Relaxed structures: amorphous Ca70Ti20B5Mg5

A learned potential made each cell by melting and quenching, and DFT then relaxed it at 0 K.

A cell of the glass, with its volume free (B4Ca69Mg5Ti20), relaxed in r2SCAN:
98
Lattice="15.1719 0 0 0 15.1719 0 0 0 15.1719" pbc="T T T"
Ca 8.314 1.212 0.103
Mg 6.081 4.41 0.122
Ca 5.262 14.033 0.185
Ca 4.251 7.955 0.307
Ca 0.307 8.135 0.394
Ca 2.26 1.485 0.471
Ca 2.498 11.287 0.537
Ca 7.917 7.901 0.855
Ca 11.36 14.016 0.879
Ca 15.052 4.458 1.696
Ca 11.407 6.517 1.85
Ca 11.205 2.691 2.42
Ca 3.763 4.978 2.399
Ca 5.775 11.05 2.375
Ca 5.52 1.774 2.619
Ca 14.289 0.751 2.935
Ca 9.996 10.611 2.906
Ca 7.911 4.676 2.951
Ca 14.252 11.338 2.979
Ca 7.976 13.917 3.151
Ca 2.592 14.21 3.361
Ca 2.329 8.588 3.519
Ca 5.629 7.912 4.019
Ti 1.663 2.379 4.175
Ca 14.003 7.444 4.195
Ca 11.454 13.813 4.602
Mg 14.038 4.087 4.661
Ti 1.949 4.962 4.736
Ca 9.1 7.563 4.815
Ti 3.904 2.932 5.141
B 3.599 6.441 5.192
Ca 8.488 1.935 5.272
Ti 5.498 5.117 5.311
Ca 11.184 4.923 5.658
Mg 12.226 1.667 5.752
Ca 3.707 11.334 5.812
Ca 5.333 14.851 5.919
Ca 14.848 13.968 6.029
Ti 1.7 7.154 6.146
Ca 7.435 10.627 6.174
Ti 15.168 2.166 6.355
B 2.07 3.32 6.387
Ca 11.529 10.335 6.357
Ti 2.216 1.007 6.605
Ca 0.358 10.087 6.59
Ti 7.767 4.914 6.808
Ti 0.516 4.971 7.006
Ti 4.05 7.883 6.985
Ti 5.68 2.927 7.067
Ti 6.531 7.053 7.068
Ti 3.412 5.071 7.201
Ca 8.915 13.902 7.203
B 3.408 2.758 7.406
B 5.718 5.058 7.745
Ca 13.315 7.054 7.813
Ti 13.724 3.314 7.995
Ca 10.287 2.865 8.29
Ca 9.618 7.516 8.433
Ti 1.476 3.11 8.609
Ca 12.167 15.032 8.588
Ti 0.121 0.871 8.721
Ti 2.12 6.832 8.76
Ca 1.642 13.118 8.83
Ca 5.649 12.711 9.088
Ti 4.785 6.559 9.238
Ca 13.389 11.734 9.179
Ca 7.289 1.222 9.332
Ti 4.582 3.634 9.276
Ca 3.674 0.749 9.385
Ca 3.143 9.936 9.398
Ca 6.568 9.114 9.642
Mg 0.102 8.916 9.706
Ca 9.486 11.345 9.798
Ca 7.532 4.847 9.997
Ti 3.195 4.83 10.558
Ca 15.041 5.37 10.612
Mg 13.373 2.398 10.718
Ca 11.298 5.111 10.743
Ca 12.38 8.806 11.201
Ca 14.469 14.474 11.525
Ca 1.442 2.119 11.812
Ca 10.324 1.328 11.901
Ca 2.39 7.84 12.04
Ca 7.384 13.92 12.134
Ca 3.039 13.63 12.421
Ca 9.088 8.37 12.516
Ca 0.172 10.874 12.525
Ca 11.486 12.699 12.547
Ca 5.745 6.377 12.56
Ca 5.318 2.318 12.653
Ca 5.395 10.558 12.96
Ca 13.145 5.943 13.776
Ca 2.349 4.887 14.001
Ca 9.35 4.659 14.101
Ca 13.327 2.053 14.257
Ca 8.511 11.709 14.847
Ca 12.127 9.88 15.005
Ca 14.978 13.681 15.099

A cell of the glass, with its volume free (B6Ca71Mg5Ti20), relaxed in r2SCAN:
102
Lattice="15.263 0 0 0 15.263 0 0 0 15.263" pbc="T T T"
Ca 8.215 9.977 0.05
Ca 14.519 3.026 0.154
Ca 8.859 14.967 0.575
Ti 5.829 1.449 0.823
Ca 10.506 3.295 0.881
Ca 7.071 4.651 0.993
Ti 3.256 0.703 1.098
Ca 12.537 0.009 1.296
B 1.889 2.492 1.275
Ca 4.419 7.017 1.257
Ca 5.772 13.409 1.288
Ca 14.338 11.855 1.356
Ti 0.867 0.555 1.51
Ti 4.094 3.358 1.543
Ca 2.387 10.321 1.91
Ca 12.231 5.952 2.323
Mg 14.936 8.212 2.335
Ca 1.271 4.809 2.647
B 4.846 0.764 2.658
Ca 8.553 7.734 2.957
Ca 9.166 11.982 3.241
Ti 5.95 2.568 3.277
Ca 5.826 10.198 3.381
Ca 11.97 9.559 3.506
Ca 3.131 13.646 3.506
Ti 4.748 4.768 3.769
Ca 10.013 1.125 3.914
Ca 14.062 2.073 3.967
Ca 2.816 1.853 4.147
Ca 2.581 7.646 4.363
Ca 8.319 4.488 4.543
Ca 12.524 13.408 4.521
Ca 6.589 14.953 4.482
Ca 0.075 10.535 5.064
Ca 14.358 6.42 5.356
Ti 9.423 13.578 6.045
Ca 5.875 7.38 6.126
Ti 8.3 9.762 6.142
Ti 6.827 12.064 6.066
Ca 0.849 14.275 6.229
Ca 11.608 3.876 6.284
Ca 10.451 7.426 6.254
Ca 3.73 10.754 6.281
Ti 10.806 11.183 6.298
Ca 5.478 2.991 6.602
Ca 2.352 4.615 6.577
B 6.297 10.093 7.041
B 8.845 11.72 7.085
Ca 8.56 1.265 7.234
Ca 11.96 0.374 7.463
Ca 15.079 2.188 7.65
Ca 13.226 9.065 7.73
Ca 4.527 14.39 7.791
B 7.543 10.917 7.937
Ca 13.451 12.522 7.935
Ca 1.704 7.697 8.108
Ca 8.374 4.951 8.263
Ti 7.673 13.272 8.251
Ti 10.399 12.85 8.474
Ti 9.637 10.375 8.708
Ti 5.544 11.392 8.831
Ca 13.802 5.294 8.959
Ca 1.278 11.154 9
Ca 7.131 8.588 9.31
B 7.581 11.314 9.627
Ca 4.935 5.435 9.687
Ca 2.961 2.086 9.793
Ca 10.909 7.282 10.02
Ti 9.191 14.906 10.041
Ca 6.638 1.65 10.227
Ca 10.748 2.821 10.241
Ca 0.509 14.517 10.216
Ti 6.881 13.404 10.758
Ca 12.239 10.819 10.926
Ti 9.237 12.234 10.982
Ca 3.511 9.016 11.102
Ca 12.054 14.438 11.054
Ca 14.617 8.058 11.206
Ca 3.704 12.872 11.281
Ca 14.285 2.436 11.451
Ca 1.629 5.172 11.549
Ti 6.718 10.847 11.606
Ca 8.498 5.539 11.944
Mg 9.281 9.35 12.239
Ti 8.873 14.488 12.544
Ca 0.318 11.137 12.869
Ca 12.278 5.223 13.109
Ca 6.182 7.62 13.235
Ca 8.409 2.319 13.321
Ca 5.005 3.848 13.27
Ca 5.54 15.138 13.298
Ti 7.698 12.599 13.357
Mg 11.517 1.288 13.52
Ca 2.14 1.521 13.54
Ca 14.46 14.629 13.771
Ca 11.026 12.434 14.216
Ca 4.676 10.708 14.298
Ca 1.205 7.731 14.558
Ca 12.447 8.804 14.698
Mg 2.225 4.503 14.879
Ca 2.301 13.339 14.928
Mg 9.629 6.726 14.982

A cell of the glass, with its volume free (B4Ca69Mg5Ti20), relaxed in r2SCAN:
98
Lattice="15.1898 0 0 0 15.1898 0 0 0 15.1898" pbc="T T T"
Ca 9.395 1.407 0.427
Ti 3.003 8.433 0.44
Ca 6.203 14.418 0.496
Ti 4.35 5.872 0.668
Ca 0.886 5.319 0.779
Ca 7.84 6.55 0.771
Ti 4.499 11.111 0.949
Ca 3.494 1.873 1.151
Ca 13.062 3.286 1.238
Mg 7.399 11.083 1.155
Ti 5.522 8.387 1.261
Ti 1.854 11.096 1.449
Ca 9.868 13.024 1.945
Ca 12.298 7.036 2.076
Ca 12.83 15.032 2.13
B 3.746 7.291 2.265
Ca 6.255 3.677 2.416
Ca 1.184 14.178 2.418
B 5.206 6.402 2.588
Ca 13.146 11.18 2.792
Ti 3.588 9.615 2.879
Ca 1.026 8.115 3.138
Ca 9.984 4.108 3.159
Ca 9.535 9.356 3.384
Ca 4.357 12.897 3.357
Ti 6.096 9.912 3.518
Ca 0.659 2.317 3.565
Ca 3.245 5.025 3.788
Ca 8.224 0.821 4.07
Ca 7.411 6.557 4.332
Ti 4.652 7.767 4.322
Ca 14.445 5.466 4.8
Ca 1.041 11.511 4.922
Ca 7.583 12.347 4.866
Ca 4.076 0.83 5.077
Ca 12.43 2.11 5.094
Mg 13.297 8.932 5.377
Ti 4.133 10.229 5.432
Ca 11.003 13.829 5.862
Ca 11.03 6.304 6.046
Ca 6.225 3.633 6.212
Mg 6.8 9.103 6.315
Ca 1.432 8.304 6.702
Ca 0.173 15.178 6.716
Mg 4.673 12.774 6.775
Ca 10.228 9.972 6.964
Ca 2.259 3.517 7.055
Ca 9.677 2.842 7.416
Ca 4.468 6.709 7.396
Ca 7.17 0.046 7.67
Ti 4.384 9.968 7.746
Ca 13.71 4.04 8.045
Ca 13.325 11.864 8.173
Ca 7.982 6.564 8.347
Ca 7.303 11.597 8.399
Ca 1.809 11.735 8.4
Ca 13.159 8.094 8.784
Ca 3.525 14.829 9.012
Ca 12.511 0.886 9.362
Ca 1.028 5.98 9.802
Mg 2.907 8.833 9.828
Ti 6.077 9.075 9.759
Ca 10.036 13.377 9.829
Ca 5.432 2.842 9.889
Ti 4.626 11.415 10.002
Ca 10.966 5.124 10.21
Ca 1.185 2.196 10.318
Ca 9.534 9.3 10.735
Ca 4.823 6.326 10.875
Ca 0.099 13.961 11.033
Ca 0.363 10.109 11.316
Ca 6.379 14.14 11.32
Ca 9.092 1.864 11.357
Ti 6.803 10.792 11.557
B 6.364 8.527 11.936
Ca 12.311 11.435 12.097
Ti 2.981 12.184 12.089
Ti 4.386 9.629 12.19
Ca 8.049 6.512 12.28
Ca 13.919 3.875 12.384
Ca 12.74 7.434 12.555
Ca 3.537 0.273 12.78
Ca 1.759 7.335 12.95
Ca 2.924 4.013 13.138
Ca 12.096 0.153 13.256
Ca 8.888 12.665 13.504
Ti 5.167 11.806 13.657
Ca 6.437 3.315 13.822
Ti 5.117 7.506 13.83
Ti 6.84 9.521 13.846
Ti 2.542 10.658 14.098
Ca 10.58 4.637 14.151
Ca 0.393 1.206 14.507
B 4.688 9.608 14.493
Ca 14.972 12.724 14.487
Ca 10.32 9.406 14.834
Ti 2.991 13.098 14.949
Ca 14.642 9.209 15.131

A cell of the glass, with its volume free (B6Ca71Mg5Ti20), relaxed in r2SCAN:
102
Lattice="15.2701 0 0 0 15.2701 0 0 0 15.2701" pbc="T T T"
Ca 1.323 4.973 0.254
B 0.585 10.024 0.412
Ca 3.249 1.857 0.543
Ca 12.756 10.524 0.54
Ca 10.517 7.117 0.636
Ca 6.269 12.054 0.643
B 1.988 13.334 0.846
Ca 12.257 1.021 0.874
Ca 8.045 4.16 1.143
Ti 4.042 9.58 1.095
Ti 0.484 15.054 1.097
Ti 0.199 12.123 1.293
B 1.917 10.354 1.472
Ca 4.676 6.343 1.592
Ti 1.713 8.06 1.662
Ti 13.109 13.483 1.733
B 2.785 14.556 1.697
Ti 3.35 12.157 2.249
Ca 7.296 9.139 2.353
B 1.556 13.629 2.53
Mg 4.989 14.742 2.464
Ca 14.848 2.569 2.649
Ca 10.107 12.185 2.589
Ti 15.26 9.672 2.699
Ca 8.514 0.47 2.761
Ca 13.895 6.519 2.801
B 4.85 10.587 3.123
Ti 2.113 0.626 3.331
Ca 11.172 3.83 3.374
Ca 5.445 2.834 3.462
Ti 2.751 9.696 3.478
Ti 13.637 11.755 3.63
Ti 14.976 14.221 3.571
Ca 2.382 4.685 3.914
Ca 11.085 8.96 3.89
Ti 1.203 11.71 4.079
Ca 6.858 12.261 4.234
Ca 8.254 6.156 4.38
Ca 11.853 15.156 4.507
Ti 2.417 13.866 4.632
Mg 1.344 7.569 4.775
Ti 3.969 11.588 4.924
Ca 4.889 8.313 5.118
Ca 5.264 15.094 5.676
Ca 8.202 2.744 5.898
Ca 14.604 4.723 5.934
Mg 11.562 6.302 5.881
Ca 15.071 1.034 6.001
Ca 14.066 9.061 5.982
Ca 11.161 11.952 6.205
Ca 8.063 9.512 6.619
Ca 14.73 12.844 6.619
Ca 3.005 2.412 6.681
Ca 8.755 14.658 7.149
Ca 5.62 5.109 7.234
Ca 2.142 10.21 7.228
Ca 11.595 2.978 7.252
Ca 1.874 6.291 8.033
Ca 9.16 6.117 8.247
Ca 5.656 12.052 8.23
Ca 2.437 14.22 8.275
Ca 11.248 9.042 8.382
Ca 12.243 14.799 8.847
Ca 13.285 6.207 9.096
Ca 5.748 0.614 9.336
Ca 0.16 2.385 9.373
Ca 4.786 8.404 9.376
Ca 14.218 10.833 9.585
Ca 9.448 11.953 9.668
Ca 8.319 3.081 9.808
Ca 3.658 3.809 10.239
Mg 6.496 5.861 10.784
Ca 8.181 8.849 10.802
Ca 12.143 3.06 11.008
Ca 15.008 14.17 11.109
Ca 9.273 15.205 11.23
Ca 1.205 8.604 11.27
Ca 2.664 11.969 11.441
Ca 0.179 5.136 11.937
Ca 12.142 8.48 12.077
Ca 6.385 13.006 12.08
Ca 3.284 0.46 12.176
Ca 9.752 5.693 12.212
Ca 12.129 12.162 12.253
Mg 12.306 0.268 12.682
Ca 3.682 6.298 12.941
Ca 6.11 3.398 13.08
Ca 5.017 9.776 13.087
Ca 15.249 1.668 13.639
Ti 0.1 11.053 13.7
Ca 9.734 2.358 13.87
Ti 1.101 13.596 14.04
Ca 9.133 10.319 14.066
Ca 7.093 7.135 14.218
Ti 2.124 8.894 14.512
Ca 12.752 4.432 14.736
Ca 14.557 7.814 14.652
Ti 13.874 13.687 14.654
Ca 10.103 13.852 14.748
Ca 6.684 0.333 14.81
Ti 2.57 11.476 14.8
Ti 3.749 13.927 14.987

A cell of the glass, with its volume free (B4Ca69Mg5Ti20), relaxed in r2SCAN:
98
Lattice="15.1554 0 0 0 15.1554 0 0 0 15.1554" pbc="T T T"
Ca 5.784 0.06 0.133
Ca 14.134 5.718 0.085
Ca 15.086 1.067 0.157
Ca 9.064 9.176 0.327
Ca 8.687 13.31 0.696
Ca 11.846 14.9 0.829
Ca 3.615 9.189 1.297
Ca 10.294 5.644 1.412
Ca 8.806 1.907 1.709
Ca 12.645 8.74 1.912
Ca 6.525 6.623 1.976
Ca 14.429 12.267 1.951
Ca 5.284 3.127 2.592
Ca 0.976 3.826 2.562
Mg 0.681 7.577 2.732
Ca 2.816 0.564 2.824
Ca 12.488 2.963 2.8
Ca 10.748 11.57 2.822
Ca 6.607 10.312 3.052
Ca 2.695 12.081 3.571
Ca 6.203 13.975 3.656
Ca 14.622 0.058 3.95
Ca 3.258 5.991 4.304
Ca 10.781 14.956 4.33
Ca 9.41 7.999 4.459
Ti 2.588 9.132 4.534
Ti 15.007 10.2 4.54
Ca 8.575 4.242 4.558
Ca 13 6.308 4.653
Mg 12.139 9.718 5.065
Ti 13.001 12.496 5.088
Ca 8.963 11.753 5.825
Ti 0.806 7.772 5.895
Ti 0.341 12.895 5.965
Ca 7.827 0.791 6.16
Ca 0.586 2.532 6.183
Ca 6.214 6.691 6.34
Ca 5.045 10.64 6.382
Ca 4.75 3.062 6.512
B 14.194 11.078 6.462
Ca 11.465 2.749 6.563
Ca 3.224 14.478 6.555
Ti 1.472 10.323 6.681
B 0.519 15.022 6.775
Ti 3.126 8.123 6.868
Ti 13.457 14.754 6.863
Ti 13.988 8.844 7.095
Ti 11.29 13.259 7.058
B 13.648 12.536 7.288
Mg 9.773 5.841 7.471
Ti 11.375 8.175 7.639
Mg 7.952 3.552 7.747
Ti 12.14 10.82 7.725
Ca 13.608 5.774 8.204
Ca 2.115 5.382 8.295
Ca 8.299 9.17 8.266
Ca 6.775 13.277 8.566
Ti 0.206 13.846 8.56
Ti 1.029 8.582 8.654
Ti 14.734 11.035 8.689
Ca 10.072 0.151 9.139
Ti 10.07 11.855 9.126
B 10.834 9.592 9.335
Ca 2.825 11.75 9.28
Ti 12.789 13.115 9.274
Ca 2.538 1.456 9.444
Ca 13.848 1.622 9.399
Ti 13.131 8.838 9.641
Ca 4.421 8.272 9.704
Ti 10.745 7.398 9.942
Ca 7.366 5.924 10.08
Ca 6.433 1.885 10.187
Ca 10.267 3.569 10.232
Ti 11.704 11 10.783
Mg 6.11 10.902 10.851
Ca 4.022 4.745 11.431
Ca 12.943 5.48 11.489
Ca 9.038 9.47 11.675
Ca 0.961 7.334 11.774
Ca 14.752 11.224 11.832
Ca 4.751 13.994 11.839
Ca 0.889 14.52 11.92
Ca 8.779 12.929 12.02
Ca 0.476 3.383 12.246
Ca 12.33 14.727 12.19
Ca 3.129 10.291 12.606
Ca 9.544 5.97 13.034
Ca 8.796 1.173 13.098
Ca 12.329 8.423 13.056
Ca 5.903 7.747 13.341
Ca 3.269 2.022 14.025
Ca 11.89 2.976 14.022
Ca 6.611 3.985 14.179
Ca 11.803 11.655 14.228
Ca 6.032 11.404 14.455
Ca 0.4 9.39 15.027
Ca 2.906 5.79 15.087
Ca 2.488 13.1 15.063

A cell of the glass, with its volume free (B6Ca71Mg5Ti20), relaxed in r2SCAN:
102
Lattice="15.3092 0 0 0 15.3092 0 0 0 15.3092" pbc="T T T"
Ca 3.024 6.474 0.026
Ca 8.047 13.562 0.138
Ca 5.975 4.195 0.256
Ca 14.223 4.205 0.323
Ca 4.742 0.384 0.437
Ca 9.225 7.389 0.356
Ca 10.945 0.46 0.751
Ca 12.32 9.753 0.768
Ca 2.963 10.206 1.573
Ca 6.11 8.164 1.962
Ca 15.214 7.571 2.133
Ca 1.748 13.999 2.08
Ca 7.52 1.436 2.413
Ca 2.393 3.503 2.55
Ca 11.852 6.359 2.525
Ca 12.995 13.023 2.494
Ca 9.194 11.055 2.794
Ca 14.441 1.228 2.878
Ca 5.772 12.963 2.971
Ca 8.108 5.029 3.205
Ca 11.103 2.879 3.42
Mg 9.192 8.032 3.83
Ca 0.3 10.693 4.101
Ca 9.795 14.542 4.243
Ca 2.93 7.255 4.271
Ca 4.104 0.665 4.5
Ca 14.54 4.557 4.503
Ca 12.109 9.42 4.632
Ca 5.589 10.027 5.123
Ca 4.919 4.241 5.394
Ca 3.093 12.566 5.63
Ca 14.699 14.037 5.764
Ti 7.912 12.185 6.035
Ca 8.185 2.3 6.107
Ca 10.891 5.661 6.078
Ti 6.663 14.376 6.153
Ca 7.304 7.026 6.336
Ca 14.78 7.658 6.261
Ca 12.446 1.521 6.398
Ca 1.186 2.074 6.487
Ti 9.04 9.767 6.558
Ca 11.273 12.165 6.643
B 5.745 12.354 6.865
Ti 9.077 14.257 7.449
Mg 4.375 1.699 7.572
Ca 2.681 9.202 7.646
Ti 4.675 14.172 7.848
Ti 6.736 10.304 7.939
B 8.69 11.608 7.987
Ca 14.571 11.128 8.113
Ca 2.388 5.421 8.19
Ca 13.797 4.663 8.321
B 8.41 8.569 8.373
Ti 6.927 0.415 8.57
Ca 11.346 8.609 8.622
Ti 4.389 11.702 8.551
B 8.97 10.099 8.763
Ti 6.987 13.008 8.797
Mg 12.022 14.658 8.817
Ca 1.726 14.245 8.892
Ca 10.203 2.582 9.109
Ca 6.242 3.665 9.23
Ca 5.625 7.578 9.255
Ca 9.028 6.13 9.398
B 7.974 11.182 9.659
Ti 9.155 14.883 9.858
Ca 15.028 7.922 10.008
Ca 10.405 11.978 10.248
Ca 14.22 1.616 10.257
Ca 2.476 2.316 10.29
Ti 5.788 10.722 10.528
Ti 5.211 0.661 10.611
Ti 8.079 9.176 10.565
Ti 4.956 13.394 10.598
B 7.077 14.52 10.756
Ca 1.924 11.309 11.081
Ca 14.043 13.32 11.259
Ti 7.765 1.364 11.352
Ti 7.452 12.434 11.548
Ca 12.067 5.108 11.598
Ca 3.085 8.159 11.62
Ca 4.359 4.872 12.004
Ca 0.447 4.987 12.038
Ca 12.583 9.668 12.219
Ca 11.117 1.272 12.371
Mg 9.893 7.547 12.411
Ca 8.081 4.479 12.505
Ti 8.83 14.452 12.477
Ca 2.613 14.674 12.728
Ti 6.22 14.708 12.909
Ti 5.617 2.039 12.957
Ca 6.358 7.885 13.23
Ca 8.914 10.496 13.732
Ca 4.938 11.589 13.83
Ca 0.164 8.293 13.879
Ca 11.615 12.97 14.004
Ti 7.895 1.256 14.081
Ca 2.334 2.705 14.242
Ca 14.499 0.426 14.372
Mg 12.396 6.863 14.395
Ca 0.076 11.911 14.697
Ca 10.308 3.93 15.215
